Relaxed structures from a DFT study of interstitial O near the interface of amorphous HfO2 on amorphous In3GaZn2O8

They can include metastable forms and reference structures, such as a clean host or a free molecule. Learned potentials proposed many of the starting structures, and made any amorphous part.

A periodic cell (Ga10Hf40In30O161Zn20, charge -2), relaxed in HSE06:
261
Lattice="11 0 0 0 11 0 0 0 26.6804" pbc="T T T"
O 4.352 5.775 0.326
In 1.726 9.247 0.253
O 5.059 0.027 0.534
Ga 0.859 4.079 0.737
O 3.478 8.287 0.728
In 9.662 1.828 0.95
O 10.527 5.399 0.91
Zn 5.096 1.891 1.096
O 0.407 7.802 1.126
O 7.04 5.319 1.435
Zn 6.92 7.412 1.423
O 7.433 9.671 1.479
O 8.871 7.364 1.595
In 9.63 9.408 1.79
In 1.926 0.942 1.927
O 0.626 2.595 1.909
O 0.724 10.22 1.899
O 1.952 5.067 1.962
In 4.865 9.522 1.963
In 3.672 6.526 2.099
Zn 7.233 0.415 2.311
In 8.912 5.271 2.342
O 3.582 2.154 2.433
Ga 0.74 6.463 2.389
O 9.254 0.416 2.487
O 6.457 2.289 2.523
Zn 5.962 4.138 2.46
O 9.186 3.208 2.754
O 5.382 7.628 2.764
O 3.124 10.41 2.938
Zn 3.036 3.821 3.268
O 2.127 7.358 3.26
O 4.613 5.04 3.442
O 10.508 5.967 3.647
O 5.78 10.706 3.562
In 1.543 9.248 3.71
Zn 4.224 0.848 3.857
O 10.269 9.106 3.881
Zn 7.794 2.432 3.981
In 0.013 3.353 3.995
O 7.898 5.624 4.226
O 0.659 1.285 4.32
In 9.943 0.117 4.541
In 9.23 7.387 4.643
In 5.756 6.586 4.674
O 1.86 3.986 4.755
O 7.274 8.102 4.849
O 8.013 0.675 4.954
In 6.628 9.934 5.345
O 3.465 1.295 5.514
O 9.795 3.668 5.616
O 7.059 3.081 5.677
O 3.819 6.892 5.702
Ga 8.075 4.646 5.84
O 1.832 9.225 5.767
In 2.589 5.246 6.237
In 1.52 1.139 6.268
O 6.307 5.498 6.34
O 4.722 9.681 6.327
O 10.655 0.011 6.544
O 9.914 7.896 6.511
Ga 3.341 8.441 6.569
Ga 4.248 0.377 6.933
Zn 5.495 3.584 6.875
In 7.591 1.419 6.987
Zn 0.295 9.152 6.988
O 7.418 10.359 7.218
O 5.537 1.566 7.402
O 8.806 5.296 7.423
O 3.817 4.237 7.499
O 0.988 5.506 7.464
In 10.547 3.957 7.664
O 2.697 0.238 7.875
O 0.849 2.261 7.912
Ga 9.127 7.042 7.898
O 9.088 2.292 8.041
Zn 6.42 6.014 8.192
O 2.84 8.074 8.329
In 10.258 0.546 8.586
O 7.516 7.569 8.596
O 6.334 4.04 8.769
O 0.432 9.719 8.891
Zn 1.366 6.69 8.997
In 7.001 9.559 9.097
O 10.35 7.005 9.266
Zn 2.05 2.009 9.419
Zn 5.426 1.298 9.454
In 2.538 9.846 9.502
O 5.037 10.374 9.52
In 4.32 4.423 9.552
O 7.3 1.306 9.705
O 8.983 10.041 9.735
In 8.021 3.361 9.755
O 10.017 4.229 9.775
O 5.326 6.342 9.827
O 3.961 2.427 9.88
O 2.639 5.622 10.199
Ga 10.42 8.778 10.325
O 10.392 1.199 10.52
O 2.242 0.484 10.734
Ga 9.741 5.906 10.77
In 3.738 7.263 10.789
O 1.209 7.915 10.775
O 7.965 5.216 11.108
O 1.593 2.994 11.154
O 6.537 8.971 11.157
In 8.484 0.595 11.253
In 6.92 6.958 11.309
O 9.122 7.662 11.325
O 3.472 9.155 11.363
Ga 5.088 10.097 11.537
In 10.577 3.028 11.626
O 8.494 2.707 11.789
Zn 0.7 0.345 11.873
In 3.559 1.89 11.936
O 3.964 4.025 12.104
In 1.979 4.802 12.078
O 10.707 9.672 12.108
O 5.413 0.846 12.152
O 10.802 5.224 12.163
O 5.006 6.746 12.494
In 1.126 8.274 12.837
Zn 8.021 4.222 12.924
O 8.055 10.664 12.994
O 10.785 1.504 13.169
In 8.861 8.707 13.194
Ga 4.87 5.077 13.271
O 2.095 6.449 13.426
O 2.55 1.009 13.536
O 7.534 7.068 13.517
O 4.971 9.801 13.542
O 6.332 4.128 13.762
O 1.169 3.875 13.923
Zn 5.809 8.021 13.914
O 10.472 7.518 13.966
Hf 6.401 0.138 14.298
Zn 3.27 10.359 14.302
O 9.187 4.613 14.431
Hf 0.025 5.6 14.386
Zn 9.765 0.728 14.692
Hf 1.166 2.023 14.705
O 2.13 8.745 14.658
O 7.138 9.245 14.942
O 4.218 5.232 14.998
O 5.236 1.857 15.149
Zn 8.204 6.52 15.302
Hf 3.047 6.943 15.348
O 8.054 0.678 15.401
O 0.447 10.95 15.391
O 4.804 7.88 15.604
O 10.441 2.456 15.701
Hf 5.792 3.831 15.741
O 1.481 5.789 15.931
O 10.021 5.928 16.248
O 3.08 10.726 16.247
O 2.438 2.369 16.257
O 6.88 5.455 16.35
O 5.774 10.807 16.325
O 7.475 2.896 16.483
Hf 9.282 3.89 16.461
Hf 1.36 9.723 16.643
Hf 6.138 8.865 16.76
Hf 4.309 1.195 16.896
O 7.854 7.756 17.008
O 2.446 7.828 17.246
Hf 7.788 0.99 17.34
O 4.651 3.406 17.335
O 10.796 8.309 17.387
O 0.122 4.135 17.662
Hf 0.615 6.429 17.662
O 9.451 10.716 17.7
Hf 2.026 3.349 17.921
O 9.252 2.111 18.289
O 8.632 4.695 18.256
Hf 7.119 6.048 18.294
O 5.358 7.67 18.3
Hf 9.052 8.821 18.344
O 5.988 1.316 18.379
O 7.177 9.96 18.406
O 1.295 10.668 18.453
O 3.393 1.995 18.741
O 2.186 5.22 18.727
O 4.101 10.282 18.784
O 0.906 2.136 19.088
Hf 10.528 0.579 19.228
O 5.899 4.932 19.267
Hf 3.681 8.244 19.321
Hf 5.27 3.068 19.432
Hf 10.073 3.688 19.466
O 10.693 5.918 19.54
O 8.334 7.227 19.526
O 1.512 7.768 19.759
Hf 5.883 10.686 19.944
Hf 2.626 0.558 19.98
O 10.045 9.487 20.005
O 6.882 2.625 20.509
Hf 1.562 5.837 20.615
O 3.653 6.642 20.638
O 9.902 1.943 20.735
O 4.641 1.085 20.766
O 8.793 4.534 20.8
O 5.097 9.027 20.869
O 2.727 9.668 20.868
O 0.718 0.181 20.961
O 0.574 3.995 21.006
O 4.316 3.732 21.142
Hf 9.307 6.398 21.135
Hf 0.727 9.087 21.213
O 7.333 10.659 21.316
O 2.397 1.874 21.659
O 0.112 6.998 21.914
Hf 0.453 2.141 22.016
Hf 7.503 3.571 22.049
O 8.065 7.659 22.133
Hf 4.401 5.522 22.183
O 6.416 5.284 22.377
O 2.287 5.668 22.521
Hf 4.194 2.149 22.61
Hf 3.915 9.138 22.575
Hf 8.201 9.588 22.648
O 10.215 9.445 22.798
O 1.964 8.566 22.894
O 4.247 0.02 23.126
O 8.828 5.383 23.135
O 6.219 2.402 23.282
O 8.885 2.643 23.323
O 4.826 7.39 23.291
O 4.056 4.073 23.614
O 0.644 0.668 23.718
O 0.459 3.234 23.786
Hf 7.252 6.648 23.809
Hf 1.356 6.866 23.816
O 7.259 8.717 24.258
O 8.624 10.956 24.255
O 3.234 1.832 24.542
Hf 9.757 4.19 24.527
Hf 7.544 1.748 24.702
Hf 10.518 10.269 24.678
O 10.924 5.917 24.909
O 3.747 9.213 24.874
O 6.151 0.234 24.96
O 5.763 5.808 25.008
O 2.818 6.312 25.051
Hf 4.147 0.129 25.25
Hf 1.204 1.904 25.243
O 0.571 8.511 25.254
O 8.093 3.54 25.539
O 8.378 6.371 25.517
Hf 3.889 4.343 25.575
Hf 4.492 7.404 25.591
Hf 7.302 9.917 26.079
O 10.869 0.589 26.187
O 10.638 3.129 26.197
O 9.304 9.184 26.229
O 2.197 3.522 26.266
Zn 6.789 4.726 26.304
O 5.306 3.185 26.38
Hf 10.033 7.13 26.356
O 2.398 0.308 26.505
O 6.05 8.317 26.56
O 7.965 0.98 26.654

A periodic cell (Ga10Hf40In30O161Zn20, charge -2), relaxed in HSE06:
261
Lattice="11 0 0 0 11 0 0 0 26.6804" pbc="T T T"
In 1.674 9.262 0.213
O 4.333 5.761 0.292
O 4.989 0.072 0.53
Ga 0.809 4.091 0.747
O 3.433 8.296 0.67
In 9.598 1.823 0.925
O 10.503 5.414 0.899
Zn 5.062 1.919 1.12
O 0.396 7.799 1.087
O 7.025 5.322 1.421
Zn 6.903 7.405 1.405
O 7.42 9.693 1.443
O 8.85 7.374 1.535
In 9.588 9.424 1.756
In 1.895 0.954 1.937
O 0.604 2.601 1.908
In 4.833 9.528 1.907
O 0.679 10.234 1.856
O 1.93 5.084 1.954
In 3.64 6.54 2.048
Zn 7.2 0.413 2.313
In 8.908 5.28 2.324
Ga 0.728 6.486 2.38
O 9.222 0.432 2.479
O 3.556 2.162 2.451
O 6.45 2.299 2.518
Zn 5.964 4.148 2.472
O 9.173 3.214 2.728
O 5.355 7.645 2.721
O 3.102 10.42 2.893
O 2.116 7.391 3.234
Zn 3.029 3.844 3.26
O 4.597 5.068 3.406
O 5.749 10.697 3.538
O 10.494 6.01 3.632
In 1.5 9.278 3.655
O 10.236 9.119 3.842
Zn 4.188 0.829 3.868
Zn 7.803 2.439 3.972
In 0.04 3.31 3.974
O 7.911 5.642 4.186
O 0.692 1.239 4.29
In 9.935 0.12 4.539
In 5.736 6.624 4.595
In 9.23 7.408 4.646
O 1.865 4.015 4.748
O 7.268 8.12 4.839
O 7.998 0.682 4.944
In 6.616 9.955 5.323
O 3.49 1.287 5.549
O 9.809 3.625 5.568
O 7.07 3.1 5.677
O 3.817 6.949 5.67
O 1.843 9.41 5.69
Ga 8.111 4.651 5.788
In 2.627 5.263 6.233
O 6.325 5.524 6.223
In 1.55 1.012 6.271
O 4.739 9.713 6.356
O 10.642 0.009 6.533
O 9.966 7.928 6.498
Ga 3.309 8.514 6.497
Zn 5.542 3.645 6.924
Ga 4.285 0.41 6.993
In 7.597 1.439 6.986
Zn 0.373 9.154 7.024
O 7.399 10.379 7.204
O 8.894 5.31 7.329
O 5.551 1.634 7.454
O 3.878 4.339 7.537
O 1.044 5.471 7.485
In 10.603 3.934 7.621
O 0.891 2.218 7.901
Zn 6.235 6.279 7.918
Ga 9.249 7.006 7.878
O 2.758 0.235 7.965
O 9.106 2.327 8.005
O 2.547 8.188 8.138
In 10.294 0.634 8.576
O 7.632 7.554 8.621
O 6.403 4.296 8.75
O 0.38 9.817 8.897
Zn 1.498 6.683 9.008
In 7.026 9.587 9.084
O 10.479 7.021 9.239
O 5.121 6.928 9.321
Zn 2.145 2.043 9.412
Zn 5.426 1.435 9.514
In 4.446 4.647 9.588
In 2.483 9.764 9.591
O 5.198 10.488 9.606
O 7.307 1.482 9.716
In 8.05 3.477 9.731
O 10.072 4.243 9.724
O 8.937 10.113 9.763
O 4.015 2.618 9.994
O 2.706 5.731 10.338
Ga 10.438 8.843 10.289
O 10.387 1.244 10.53
O 2.285 0.496 10.745
Ga 9.853 5.926 10.723
In 6.927 6.883 10.676
O 1.248 8.133 10.778
O 1.576 2.997 11.149
O 8.101 5.274 11.089
In 3.958 7.217 11.137
In 8.475 0.689 11.244
O 9.147 7.676 11.206
O 6.535 8.829 11.224
O 5.369 5.553 11.41
O 3.589 9.182 11.402
Ga 5.194 10.116 11.531
In 10.574 3.059 11.652
Zn 0.71 0.391 11.848
O 8.501 2.772 11.819
In 3.517 1.904 11.997
In 1.974 4.781 12.128
O 10.817 5.237 12.144
O 10.655 9.742 12.1
O 5.407 0.878 12.212
O 3.699 3.835 12.737
Zn 8.038 4.325 12.901
In 1.115 8.35 12.867
O 7.893 10.681 12.921
In 8.879 8.762 12.962
O 10.78 1.48 13.184
Ga 4.91 5.113 13.198
O 4.369 6.973 13.298
O 1.889 6.444 13.442
O 2.534 0.95 13.594
O 5.143 9.889 13.697
O 6.392 4.242 13.813
O 10.428 7.588 13.914
O 1.027 3.884 13.989
O 7.559 7.612 14.001
Zn 5.762 8.085 14.099
Hf 6.336 0.408 14.207
O 9.195 4.681 14.422
Hf 0.034 5.694 14.381
Zn 3.323 10.351 14.378
Zn 9.803 0.673 14.722
Hf 1.147 2.035 14.711
O 2.171 8.781 14.675
O 5.218 1.941 15.082
O 4.302 5.213 15.186
Hf 3.192 6.913 15.187
O 8.087 0.331 15.351
O 0.515 10.967 15.446
Zn 8.297 6.714 15.496
O 10.372 2.38 15.718
Hf 5.805 3.926 15.739
O 4.814 8.053 15.828
O 1.527 5.926 15.902
O 2.467 2.379 16.24
O 5.873 10.783 16.226
O 7.522 2.767 16.342
O 10.028 5.983 16.282
Hf 9.248 3.897 16.379
O 7.014 5.413 16.397
O 3.161 10.704 16.371
Hf 1.385 9.722 16.682
Hf 4.371 1.236 16.831
O 7.654 7.94 17.049
Hf 7.834 0.907 17.275
Hf 5.84 8.955 17.294
O 4.707 3.378 17.382
O 2.497 7.845 17.369
O 10.832 8.287 17.361
O 0.145 4.099 17.593
Hf 0.634 6.4 17.645
O 9.548 10.674 17.648
Hf 2.009 3.293 17.923
O 8.661 4.614 18.215
O 5.985 1.285 18.314
Hf 7.102 5.995 18.345
Hf 9.079 8.807 18.311
O 9.205 2.008 18.356
O 5.342 7.324 18.458
O 7.292 10.061 18.532
O 1.378 10.612 18.527
O 3.377 1.863 18.692
O 2.196 5.167 18.741
O 4.616 9.793 18.776
O 0.874 2.096 19.084
Hf 3.51 8.06 19.185
Hf 10.5 0.514 19.282
Hf 5.227 2.974 19.422
Hf 10.069 3.638 19.419
O 6.099 4.732 19.406
O 10.688 5.85 19.532
O 8.369 7.171 19.474
O 1.468 7.708 19.801
O 10.129 9.415 19.939
Hf 2.612 0.558 20.077
Hf 6.239 10.987 20.155
O 6.797 2.249 20.53
Hf 1.531 5.764 20.634
O 3.674 6.618 20.619
O 8.738 4.458 20.748
O 4.562 1.052 20.76
O 9.913 1.929 20.751
O 2.964 9.592 20.773
O 0.752 0.117 21.015
O 0.535 3.979 21.022
O 4.314 3.71 21.129
Hf 9.305 6.333 21.132
O 7.971 10.873 21.079
Hf 0.72 9.039 21.234
O 2.342 1.921 21.643
O 5.834 9.592 21.674
Hf 7.456 3.455 21.947
O 0.104 6.964 21.916
Hf 0.398 2.138 22.056
O 8.027 7.615 22.067
Hf 4.412 5.53 22.178
O 6.427 5.192 22.384
O 2.291 5.655 22.515
Hf 7.972 9.571 22.533
Hf 4.121 2.196 22.647
Hf 4.027 9.219 22.627
O 10.093 9.388 22.748
O 1.989 8.582 22.852
O 8.886 5.401 23.066
O 4.031 0.136 23.171
O 6.156 2.346 23.234
O 4.801 7.362 23.247
O 8.797 2.67 23.291
O 4.05 4.098 23.61
O 0.586 0.67 23.702
O 0.373 3.238 23.802
Hf 7.282 6.599 23.778
Hf 1.358 6.887 23.796
O 8.507 10.92 24.179
O 7.218 8.621 24.287
Hf 9.68 4.244 24.548
O 3.185 1.942 24.602
Hf 10.415 10.242 24.582
Hf 7.487 1.729 24.676
O 3.819 9.238 24.817
O 6.08 0.215 24.929
O 10.951 5.915 24.905
O 5.787 5.836 24.997
O 2.814 6.322 25.033
O 0.543 8.525 25.203
Hf 4.079 0.186 25.269
Hf 1.108 1.905 25.257
O 8.027 3.515 25.523
O 8.436 6.228 25.463
Hf 4.502 7.394 25.548
Hf 3.81 4.318 25.572
Hf 7.263 9.896 26.034
O 10.768 0.575 26.134
O 10.572 3.134 26.21
O 9.263 9.162 26.171
O 2.118 3.533 26.272
Zn 6.726 4.696 26.306
Hf 10.029 7.134 26.325
O 5.253 3.185 26.372
O 2.323 0.32 26.481
O 7.915 0.961 26.604
O 5.992 8.34 26.602
